Relaxed structures: In0.625Ga0.375As/In0.625Al0.375As on In0.625Al0.375As(001)

Each layer is strained to the substrate's lattice, and an alloy is one quasirandom cell.

A superlattice of the two layers (Al7As48Ga7In34), relaxed in r2SCAN:
96
Lattice="8.3835 0 0 0 8.3835 0 0 0 35.5183" pbc="T T T"
In 0.021 0 0.759
In 4.172 0 0.807
In 0.019 4.192 0.802
Ga 4.169 4.192 0.769
As 2.211 4.192 2.244
As 6.17 4.192 2.181
As 6.302 0 2.297
As 2.083 0 2.358
In 6.249 2.134 3.784
In 6.249 6.249 3.784
In 2.137 2.133 3.853
In 2.137 6.251 3.853
As 8.355 2.205 5.313
As 8.355 6.178 5.313
As 4.225 2.092 5.428
As 4.225 6.292 5.428
In 8.331 0 6.741
Ga 4.226 4.192 6.744
Ga 8.34 4.192 6.732
Ga 4.231 0 6.764
As 2.088 4.192 7.984
As 2.194 0 8.091
As 6.284 4.192 8.154
As 6.177 0 8.265
In 2.126 2.133 9.568
Ga 6.248 2.133 9.565
In 2.126 6.251 9.568
Ga 6.248 6.251 9.564
As 8.278 2.085 10.937
As 8.278 6.298 10.937
As 4.291 2.207 11.047
As 4.291 6.177 11.047
In 4.237 0 12.472
In 8.331 0 12.508
Ga 4.243 4.192 12.49
In 8.342 4.192 12.467
As 2.195 4.192 13.854
As 2.111 0 13.975
As 6.196 4.192 13.962
As 6.265 0 14.089
In 2.14 2.135 15.475
In 2.14 6.248 15.475
In 6.248 2.137 15.563
In 6.248 6.247 15.563
As 0.029 2.119 17.005
As 0.029 6.265 17.005
As 4.164 2.192 17.13
As 4.164 6.191 17.13
In 0.024 0 18.525
Al 4.172 4.192 18.541
In 4.172 0 18.57
In 0.023 4.192 18.573
As 6.172 4.192 19.947
As 2.216 4.192 20.012
As 2.086 0 20.124
As 6.302 0 20.061
In 6.255 2.133 21.55
In 6.255 6.251 21.55
In 2.139 2.131 21.621
In 2.139 6.252 21.621
As 8.359 2.208 23.083
As 8.359 6.176 23.083
As 4.23 2.095 23.199
As 4.23 6.289 23.199
Al 4.237 0 24.512
In 8.332 0 24.504
Al 4.235 4.192 24.505
Al 8.342 4.192 24.499
As 2.096 4.192 25.726
As 2.202 0 25.84
As 6.289 4.192 25.915
As 6.172 0 26.029
In 2.136 2.133 27.322
Al 6.26 2.128 27.318
In 2.136 6.25 27.322
Al 6.26 6.256 27.318
As 8.286 2.086 28.688
As 8.286 6.298 28.688
As 4.304 2.212 28.799
As 4.304 6.172 28.799
In 4.236 0 30.218
Al 4.237 4.192 30.245
In 8.345 4.192 30.222
In 8.341 0 30.259
As 2.195 4.192 31.606
As 2.116 0 31.73
As 6.192 4.192 31.708
As 6.267 0 31.833
In 2.138 2.137 33.229
In 2.138 6.246 33.229
In 6.251 2.137 33.311
In 6.251 6.246 33.311
As 0.027 2.117 34.756
As 0.027 6.266 34.756
As 4.166 2.188 34.877
As 4.166 6.195 34.877
